Relaxed structures from a DFT study of Ta(NtBu)(NEt2)3 adsorbed on bare C54-TiSi2(001)

They can include metastable forms and reference structures, such as a clean host or a free molecule. Learned potentials proposed many of the starting structures, and made any amorphous part.

A slab (64 Si and 32 Ti atoms), relaxed in vdW-DF2 with the first 48 atoms held:
96
Lattice="12.8861 0 0 -1.8106 12.8293 0 0 0 30.81" pbc="T T F"
Si 5.096 0.261 5.135
Ti 2.303 0.802 5.135
Si 12.396 1.342 5.135
Si 9.702 1.865 5.135
Ti 6.909 2.405 5.135
Si 4.116 2.946 5.135
Si 1.421 3.468 5.135
Ti 11.515 4.009 5.135
Si 8.722 4.55 5.135
Si 6.028 5.072 5.135
Ti 3.235 5.613 5.135
Si 0.442 6.154 5.135
Si 10.634 6.676 5.135
Ti 7.841 7.217 5.135
Si 5.048 7.757 5.135
Si 2.354 8.28 5.135
Ti -0.44 8.82 5.135
Si 9.654 9.361 5.135
Si 6.959 9.883 5.135
Ti 4.166 10.424 5.135
Si 1.373 10.964 5.135
Si -1.321 11.486 5.135
Ti 8.773 12.027 5.135
Si 5.979 12.568 5.135
Ti 0 0 7.319
Si 10.093 0.541 7.319
Si 7.399 1.063 7.319
Ti 4.606 1.604 7.319
Si 1.813 2.144 7.319
Si 12.005 2.666 7.319
Ti 9.212 3.207 7.319
Si 6.419 3.749 7.319
Si 3.725 4.27 7.319
Ti 0.931 4.811 7.319
Si 11.025 5.352 7.319
Si 8.331 5.873 7.319
Ti 5.538 6.415 7.319
Si 2.745 6.956 7.319
Si 0.05 7.478 7.319
Ti 10.144 8.019 7.319
Si 7.35 8.559 7.319
Si 4.656 9.081 7.319
Ti 1.864 9.622 7.319
Si -0.929 10.163 7.319
Si 9.262 10.685 7.319
Ti 6.469 11.226 7.319
Si 3.677 11.766 7.319
Si 0.982 12.288 7.319
Si 8.371 2.121 9.445
Si 11.027 9.152 9.445
Si 2.734 10.732 9.385
Ti 6.438 0.052 9.532
Si 3.643 0.462 9.516
Ti 11.036 1.627 9.531
Si 5.404 2.685 9.511
Si -0.013 3.799 9.491
Si 4.554 5.394 9.482
Si 1.897 5.794 9.512
Ti 11.954 6.447 9.54
Si 1.054 8.575 9.507
Ti 8.357 9.575 9.548
Si 10.139 11.827 9.472
Si 7.392 12.211 9.479
Si 1.12 0.986 9.553
Ti 2.757 3.196 9.553
Si 10.106 4.249 9.552
Ti 7.367 4.817 9.612
Si 9.15 6.982 9.552
Si 6.538 7.478 9.559
Ti 3.685 8.072 9.588
Si 5.401 10.27 9.588
Ti 0.01 11.191 9.611
Si 6.897 2.285 11.345
Si -0.449 8.796 11.48
Si 11.538 0.187 11.638
Ti 8.918 0.74 11.572
Ti 0.444 2.418 11.584
Ti 4.99 4.08 11.638
Si -0.481 4.94 11.631
Ti 1.481 7.165 11.607
Ti 10.547 10.532 11.61
Si 7.63 10.94 11.63
Si 10.575 3.122 11.725
Ti 9.578 5.535 11.694
Si 4.283 6.545 11.718
Si 9.83 8.082 11.72
Ti 5.806 8.871 11.66
Si 2.07 4.645 11.847
Si 6.817 6.444 11.789
Ti 2.868 10.61 11.793
Si 5.281 11.607 11.814
Si -0.773 12.773 11.86
Si 2.989 2.547 12.248
Si 7.46 4.343 12.584
Si 0.299 10.855 12.578
Si 3.462 8.411 12.748

A slab (64 Si and 32 Ti atoms), relaxed in optB88-vdW with the first 48 atoms held:
96
Lattice="12.6778 0 0 -1.7814 12.6219 0 0 0 30.312" pbc="T T F"
Si 5.014 0.257 5.052
Ti 2.265 0.789 5.052
Si 12.195 1.321 5.052
Si 9.545 1.835 5.052
Ti 6.797 2.366 5.052
Si 4.05 2.899 5.052
Si 1.398 3.412 5.052
Ti 11.329 3.945 5.052
Si 8.581 4.476 5.052
Si 5.93 4.99 5.052
Ti 3.183 5.522 5.052
Si 0.434 6.054 5.052
Si 10.462 6.568 5.052
Ti 7.714 7.1 5.052
Si 4.966 7.632 5.052
Si 2.316 8.146 5.052
Ti -0.433 8.677 5.052
Si 9.498 9.21 5.052
Si 6.847 9.723 5.052
Ti 4.099 10.256 5.052
Si 1.351 10.787 5.052
Si -1.299 11.3 5.052
Ti 8.631 11.833 5.052
Si 5.883 12.365 5.052
Ti 0 0 7.201
Si 9.93 0.532 7.201
Si 7.279 1.046 7.201
Ti 4.532 1.578 7.201
Si 1.783 2.11 7.201
Si 11.811 2.623 7.201
Ti 9.063 3.156 7.201
Si 6.315 3.688 7.201
Si 3.665 4.201 7.201
Ti 0.916 4.733 7.201
Si 10.847 5.265 7.201
Si 8.196 5.779 7.201
Ti 5.448 6.311 7.201
Si 2.701 6.843 7.201
Si 0.049 7.357 7.201
Ti 9.98 7.889 7.201
Si 7.231 8.421 7.201
Si 4.581 8.934 7.201
Ti 1.834 9.466 7.201
Si -0.914 9.999 7.201
Si 9.113 10.512 7.201
Ti 6.364 11.045 7.201
Si 3.617 11.576 7.201
Si 0.966 12.089 7.201
Si 0.96 1.013 9.345
Ti 10.879 1.578 9.339
Si 8.243 2.066 9.328
Si 5.35 2.688 9.335
Si -0.008 3.681 9.33
Si 1.821 5.798 9.35
Si 6.386 7.334 9.344
Ti 3.623 7.896 9.316
Si 5.417 10.029 9.345
Si 7.297 12.068 9.339
Ti 6.323 0.01 9.407
Si 3.634 0.516 9.399
Ti 2.728 3.157 9.447
Si 9.991 4.136 9.441
Si 4.487 5.344 9.382
Ti 11.764 6.332 9.438
Si 9.043 6.823 9.377
Si 0.873 8.455 9.364
Si 10.877 8.978 9.353
Ti 8.174 9.454 9.406
Si 2.761 10.478 9.377
Ti 0.033 11.048 9.364
Si 9.966 11.64 9.355
Ti 7.252 4.721 9.472
Si 6.732 2.196 11.231
Ti 0.632 2.388 11.429
Ti 5.877 8.707 11.441
Ti 10.334 10.363 11.446
Ti 8.795 0.74 11.48
Si 3.539 1.664 11.534
Ti 4.889 4.024 11.507
Si 2.142 4.671 11.497
Si -0.397 4.76 11.478
Ti 9.643 5.528 11.504
Ti 1.279 7.12 11.468
Si 11.25 7.926 11.527
Si 8.664 7.983 11.526
Si 3.181 9.081 11.537
Si 0.498 9.705 11.535
Si 7.559 10.841 11.478
Si 5.033 11.214 11.48
Ti 2.234 11.71 11.515
Si -0.45 12.445 11.485
Si 11.519 0.466 11.587
Si 6.492 6.237 11.555
Si 3.972 6.687 11.577
Si 10.547 2.762 11.672
Si 7.507 4.248 12.245
